Relaxed structures: Fm-3m Pd(111) on C2/c GdNbO4(010)

13 cells of Pd(111) on 3 of GdNbO4(010), with [2-31] along [100]; the film is strained by −0.4% and −4.7% in the plane and +2.7% along its normal. The learned potential PET-MAD placed the film on the substrate, for up to three pairs of terminations. DFT then relaxed up to 6 Å on each side of the interface, with the rest of the substrate held and the rest of the film rigid, and the same atoms of each slab alone.

The interface (Gd24Nb24O96Pd78), relaxed in r2SCAN+rVV10:
222
Lattice="-4.6972 5.3099 0 -10.5877 -5.3099 0 0 0 48" pbc="T T F"
O -10.439 -1.091 6.755
O -5.345 -1.091 6.755
O -12.482 1.103 6.754
O -7.386 1.103 6.754
O -2.292 1.103 6.754
O -4.947 4.219 6.755
Gd -9.114 -2.654 7.741
Gd -8.717 2.656 7.741
Gd -3.622 2.656 7.741
Nb -11.464 0.002 7.8
Nb -6.369 0.002 7.8
Nb -1.274 0.002 7.8
O -10.633 -4.035 8.621
O -12.687 -1.275 8.616
O -7.592 -1.275 8.616
O -10.236 1.275 8.621
O -5.141 1.275 8.621
O -7.194 4.035 8.616
O -8.144 -3.988 9.431
O -10.082 -1.322 9.432
O -4.987 -1.322 9.432
O -7.746 1.322 9.431
O -2.651 1.322 9.431
O -4.59 3.988 9.432
Nb -14.012 0.002 10.203
Nb -8.917 0.002 10.203
Nb -3.822 0.002 10.203
Gd -11.661 -2.654 10.445
Gd -6.566 -2.654 10.445
Gd -6.168 2.656 10.445
O -10.531 -4.464 11.321
O -12.794 -0.845 11.318
O -7.699 -0.845 11.318
O -2.604 -0.845 11.318
O -10.133 0.846 11.321
O -5.038 0.846 11.321
O -7.921 -3.495 12.195
O -10.309 -1.815 12.195
O -5.214 -1.815 12.195
O -7.524 1.815 12.195
O -2.429 1.815 12.195
O -4.816 3.495 12.195
Gd -11.464 0 13.09
Gd -6.369 0 13.09
Gd -1.274 0 13.09
Nb -9.115 -2.655 13.337
Nb -8.717 2.655 13.337
Nb -3.622 2.655 13.337
O -10.266 -3.954 14.158
O -13.059 -1.356 14.158
O -7.964 -1.356 14.158
O -2.869 -1.356 14.158
O -9.868 1.356 14.158
O -4.773 1.356 14.158
O -10.512 -1.356 14.862
O -5.417 -1.356 14.862
O -12.416 1.356 14.862
O -7.321 1.356 14.862
O -2.226 1.356 14.862
O -5.019 3.954 14.862
Nb -11.663 -2.655 15.683
Nb -6.568 -2.655 15.683
Nb -6.17 2.655 15.683
Gd -14.011 0 15.93
Gd -8.916 0 15.93
Gd -3.821 0 15.93
O -10.469 -3.495 16.825
O -12.856 -1.815 16.825
O -7.761 -1.815 16.825
O -10.071 1.815 16.825
O -4.976 1.815 16.825
O -7.364 3.495 16.825
O -10.27 -0.84 17.702
O -5.175 -0.84 17.702
O -12.657 0.84 17.702
O -7.562 0.84 17.702
O -2.467 0.84 17.702
O -4.777 4.47 17.702
Gd -9.115 -2.655 18.597
Gd -8.717 2.655 18.597
Gd -3.622 2.655 18.597
Nb -11.464 0 18.844
Nb -6.369 0 18.844
Nb -1.274 0 18.844
O -10.711 -4.011 19.665
O -12.614 -1.299 19.665
O -7.519 -1.299 19.665
O -10.313 1.299 19.665
O -5.218 1.299 19.665
O -7.122 4.01 19.665
O -8.163 -4.011 20.37
O -10.067 -1.299 20.37
O -4.972 -1.299 20.37
O -7.766 1.299 20.37
O -2.671 1.299 20.37
O -4.574 4.01 20.37
Nb -14.011 0 21.191
Nb -8.916 0 21.191
Nb -3.821 0 21.191
Gd -11.663 -2.655 21.437
Gd -6.568 -2.655 21.437
Gd -6.17 2.655 21.437
O -10.508 -4.47 22.332
O -12.818 -0.84 22.332
O -7.723 -0.84 22.332
O -2.628 -0.84 22.332
O -10.11 0.84 22.332
O -5.015 0.84 22.332
O -7.919 -3.501 23.236
O -10.307 -1.801 23.242
O -5.207 -1.807 23.21
O -7.528 1.808 23.218
O -2.425 1.802 23.195
O -4.799 3.501 23.192
Gd -11.453 0.006 24.119
Gd -6.367 0.006 24.103
Gd -1.262 -0.004 24.094
Nb -3.609 2.659 24.339
Nb -9.109 -2.652 24.372
Nb -8.715 2.66 24.359
O -12.967 -1.393 25.135
O -4.827 1.393 25.138
O -10.302 -3.937 25.152
O -7.92 -1.361 25.165
O -9.928 1.397 25.166
O -7.482 3.909 25.159
O -2.317 1.322 25.849
O -5.289 -1.325 25.86
O -7.423 1.372 25.919
O -4.865 3.934 25.856
O -10.429 -1.366 25.988
O -12.503 1.394 25.953
Nb -6.571 -2.563 26.634
Nb -6.112 2.633 26.605
Nb -11.673 -2.715 26.654
Gd -13.967 -0.032 26.943
Gd -3.766 -0.031 26.963
Gd -8.961 0.06 26.996
O -10.732 -3.838 27.773
O -12.815 -1.81 27.767
O -7.443 -1.418 27.782
O -5.149 1.567 27.764
O -10.228 1.782 27.798
O -6.957 3.783 27.774
Pd -10.422 -4.697 29.837
Pd -3.5 3.443 29.844
Pd -8.675 -2.711 29.941
Pd -4.261 -1.084 29.89
Pd -6.956 -0.707 29.864
Pd -9.652 -0.288 29.904
Pd -12.399 0.158 29.899
Pd -2.553 0.969 29.935
Pd -5.242 1.396 29.894
Pd -7.948 1.762 29.921
Pd -10.628 2.131 29.944
Pd -6.271 3.854 29.86
Pd -11.401 -2.263 30.037
Pd -4.762 4.3 32.083
Pd -8.932 -4.291 32.204
Pd -11.636 -3.882 32.248
Pd -7.176 -2.263 32.209
Pd -2.778 -0.612 32.227
Pd -5.49 -0.196 32.169
Pd -8.177 0.197 32.211
Pd -10.903 0.593 32.24
Pd -3.764 1.849 32.21
Pd -6.467 2.258 32.197
Pd -9.177 2.65 32.236
Pd -9.901 -1.841 32.255
Pd -12.641 -1.426 32.261
Pd -10.14 -3.417 34.513
Pd -5.705 -1.78 34.494
Pd -8.409 -1.372 34.494
Pd -11.136 -0.967 34.521
Pd -13.86 -0.558 34.487
Pd -1.266 -0.158 34.477
Pd -3.989 0.261 34.497
Pd -6.688 0.673 34.49
Pd -9.407 1.075 34.507
Pd -12.129 1.485 34.505
Pd -2.27 2.296 34.52
Pd -4.976 2.719 34.473
Pd -7.686 3.118 34.502
Pd -10.355 -4.972 36.789
Pd -8.634 -2.929 36.789
Pd -11.347 -2.521 36.789
Pd -4.2 -1.296 36.789
Pd -6.913 -0.887 36.789
Pd -9.626 -0.479 36.789
Pd -12.339 -0.07 36.789
Pd -2.48 0.747 36.789
Pd -5.193 1.155 36.789
Pd -7.906 1.564 36.789
Pd -10.618 1.972 36.789
Pd -3.472 3.197 36.789
Pd -6.185 3.606 36.789
Pd -11.618 -4.1 39.071
Pd -7.185 -2.466 39.071
Pd -9.898 -2.058 39.071
Pd -12.611 -1.649 39.071
Pd -2.751 -0.832 39.071
Pd -5.464 -0.424 39.071
Pd -8.177 -0.015 39.071
Pd -10.89 0.393 39.071
Pd -13.603 0.802 39.071
Pd -3.743 1.619 39.071
Pd -6.456 2.027 39.071
Pd -9.169 2.435 39.071
Pd -4.736 4.069 39.071
Pd -10.171 -3.641 41.384
Pd -5.737 -2.007 41.384
Pd -8.45 -1.598 41.384
Pd -11.163 -1.19 41.384
Pd -13.876 -0.781 41.384
Pd -1.304 -0.373 41.384
Pd -4.017 0.036 41.384
Pd -6.73 0.444 41.384
Pd -9.443 0.852 41.384
Pd -12.155 1.261 41.384
Pd -2.296 2.078 41.384
Pd -5.009 2.486 41.384
Pd -7.722 2.895 41.384

The strained slab of Fm-3m Pd(111) alone (Pd78), relaxed in r2SCAN+rVV10:
78
Lattice="-4.6972 5.3099 0 -10.5877 -5.3099 0 0 0 25.6" pbc="T T F"
Pd -10.328 -4.743 7.069
Pd -8.608 -2.7 7.065
Pd -11.321 -2.292 7.066
Pd -4.175 -1.065 7.067
Pd -6.888 -0.657 7.067
Pd -9.6 -0.249 7.067
Pd -12.313 0.159 7.066
Pd -2.454 0.976 7.067
Pd -5.168 1.385 7.066
Pd -7.88 1.793 7.066
Pd -10.593 2.202 7.065
Pd -3.446 3.427 7.066
Pd -6.16 3.836 7.065
Pd -8.873 -4.278 9.37
Pd -11.588 -3.869 9.369
Pd -7.152 -2.237 9.367
Pd -9.866 -1.829 9.368
Pd -12.58 -1.419 9.369
Pd -2.72 -0.602 9.369
Pd -5.433 -0.194 9.369
Pd -8.146 0.214 9.37
Pd -10.857 0.622 9.369
Pd -3.713 1.849 9.369
Pd -6.425 2.257 9.369
Pd -9.138 2.665 9.369
Pd -4.706 4.3 9.369
Pd -10.123 -3.403 11.655
Pd -5.689 -1.768 11.654
Pd -8.401 -1.361 11.653
Pd -11.114 -0.952 11.654
Pd -13.827 -0.543 11.654
Pd -1.256 -0.134 11.655
Pd -3.969 0.274 11.655
Pd -6.681 0.683 11.655
Pd -9.394 1.091 11.655
Pd -12.106 1.499 11.654
Pd -2.248 2.316 11.654
Pd -4.961 2.725 11.655
Pd -7.673 3.133 11.654
Pd -10.371 -4.969 13.942
Pd -8.651 -2.926 13.942
Pd -11.364 -2.518 13.942
Pd -4.217 -1.292 13.942
Pd -6.93 -0.884 13.942
Pd -9.643 -0.476 13.942
Pd -12.356 -0.067 13.942
Pd -2.497 0.75 13.942
Pd -5.209 1.158 13.942
Pd -7.922 1.567 13.942
Pd -10.635 1.975 13.942
Pd -3.489 3.201 13.942
Pd -6.202 3.609 13.942
Pd -11.635 -4.097 16.224
Pd -7.201 -2.463 16.224
Pd -9.914 -2.054 16.224
Pd -12.627 -1.646 16.224
Pd -2.768 -0.829 16.224
Pd -5.481 -0.421 16.224
Pd -8.194 -0.012 16.224
Pd -10.906 0.396 16.224
Pd -13.619 0.805 16.224
Pd -3.76 1.622 16.224
Pd -6.473 2.03 16.224
Pd -9.186 2.439 16.224
Pd -4.752 4.073 16.224
Pd -10.188 -3.637 18.537
Pd -5.754 -2.004 18.537
Pd -8.467 -1.595 18.537
Pd -11.18 -1.187 18.537
Pd -13.893 -0.778 18.537
Pd -1.321 -0.37 18.537
Pd -4.034 0.039 18.537
Pd -6.746 0.447 18.537
Pd -9.459 0.856 18.537
Pd -12.172 1.264 18.537
Pd -2.313 2.081 18.537
Pd -5.026 2.49 18.537
Pd -7.739 2.898 18.537
